Relaxed structures: Pm-3m TiRu(110) on F-43m CdS(110)

2 cells of TiRu(110) on 1 of CdS(110), with [1-10] along [1-10]; the film is strained by −4.3% and −4.3% in the plane and +3.3% along its normal. The learned potential PET-MAD placed the film on the substrate, for up to three pairs of terminations. DFT then relaxed up to 6 Å on each side of the interface, with the rest of the substrate held and the rest of the film rigid, and the same atoms of each slab alone.

The strained slab of Pm-3m TiRu(110) alone (12 Ru and 12 Ti atoms), relaxed in r2SCAN+rVV10:
24
Lattice="4.1451 0 0 0 5.862 0 0 0 25.6" pbc="T T F"
Ti 1.972 0.843 7.099
Ti 1.972 3.774 7.099
Ru 4.044 2.309 7.338
Ru 4.044 5.24 7.338
Ti 4.044 0.844 9.405
Ti 4.044 3.775 9.405
Ru 1.972 2.309 9.464
Ru 1.972 5.24 9.464
Ti 1.972 0.844 11.663
Ru 4.044 2.309 11.688
Ti 1.972 3.775 11.663
Ru 4.044 5.24 11.688
Ti 4.044 0.844 13.918
Ru 1.972 2.31 13.893
Ti 4.044 3.775 13.918
Ru 1.972 5.241 13.893
Ru 4.045 2.308 16.119
Ru 4.045 5.239 16.119
Ti 1.971 0.844 16.183
Ti 1.971 3.775 16.183
Ru 1.971 2.307 18.233
Ru 1.971 5.237 18.233
Ti 4.046 0.843 18.43
Ti 4.046 3.774 18.43
